Relaxed point defects in Pt2Si (I4/mmm)

Each is one defect in a periodic cell, named by the atoms that it adds and removes. Nearby atoms may have rearranged, and its site needn't be the most stable one. Unless it was free, the lattice is the bulk crystal's, which may come from another functional.

One interstitial Co atom (CoPt54Si27), relaxed in LDA with the lattice free:
82
Lattice="-11.7064 0 0 5.8532 5.8532 8.9182 0 23.4127 17.8365" pbc="T T T"
Pt -7.835 1.924 1.501
Pt -3.869 1.924 1.501
Pt -9.779 3.868 4.405
Pt -5.852 3.879 4.398
Pt -1.925 3.868 4.405
Si -7.846 3.857 5.859
Si -3.858 3.857 5.859
Si 0.001 3.931 5.956
Si 0.001 7.77 5.956
Pt -7.824 5.851 7.261
Pt -3.88 5.851 7.261
Pt -5.852 7.823 7.261
Pt 0.001 5.851 7.412
Pt -9.75 7.807 7.412
Pt -1.955 7.807 7.412
Pt 0.001 9.732 7.563
Si -5.852 5.851 8.664
Si -1.918 5.851 8.868
Si 1.921 5.851 8.868
Si -5.852 9.785 8.868
Si -1.993 9.71 8.965
Si 1.995 9.71 8.965
Pt -5.852 7.783 10.157
Pt -3.926 9.721 10.419
Pt 0.001 9.733 10.426
Pt 3.928 9.721 10.419
Pt -5.852 11.704 10.391
Pt -1.97 11.704 10.426
Pt 1.973 11.704 10.426
Pt 0.001 13.676 10.426
Si -7.771 11.704 11.871
Si -3.933 11.704 11.871
Si 0.001 11.704 11.871
Pt -1.97 11.704 13.316
Pt 1.973 11.704 13.316
Pt -7.778 13.687 13.323
Pt -3.926 13.687 13.323
Pt 0.001 13.676 13.316
Pt -9.722 15.631 13.323
Pt -1.982 15.631 13.323
Pt -5.852 11.704 13.351
Pt -5.852 15.625 13.585
Pt -7.784 17.557 13.585
Pt -3.92 17.557 13.585
Si -1.993 13.698 14.777
Si 1.995 13.698 14.777
Si -1.918 17.557 14.874
Si 1.921 17.557 14.874
Si -5.852 17.557 15.078
Pt -1.954 15.602 16.33
Pt 1.957 15.602 16.33
Pt 0.001 17.557 16.33
Pt -9.75 19.513 16.33
Pt -1.954 19.513 16.33
Pt -3.88 17.557 16.481
Pt 3.882 17.557 16.481
Pt -5.852 19.529 16.481
Si 0.001 19.477 17.787
Si -3.858 19.551 17.883
Si 3.86 19.551 17.883
Pt 0.001 21.479 19.075
Pt -9.773 23.41 19.075
Pt -1.931 23.41 19.075
Pt -1.925 19.54 19.337
Pt 1.927 19.54 19.337
Pt -3.869 21.484 19.337
Pt 3.871 21.484 19.337
Pt -5.852 23.41 19.309
Si -5.852 21.491 20.789
Si -1.811 21.598 20.789
Si 1.814 21.598 20.789
Co 0.001 23.41 20.789
Si -1.811 25.223 20.789
Si 1.814 25.223 20.789
Si -5.852 25.33 20.789
Pt -7.835 25.337 22.241
Pt -3.869 25.337 22.241
Pt -5.852 23.41 22.269
Pt 0.001 25.342 22.503
Pt -5.852 27.291 25.097
Pt -1.954 27.308 25.248
Pt 1.957 27.308 25.248
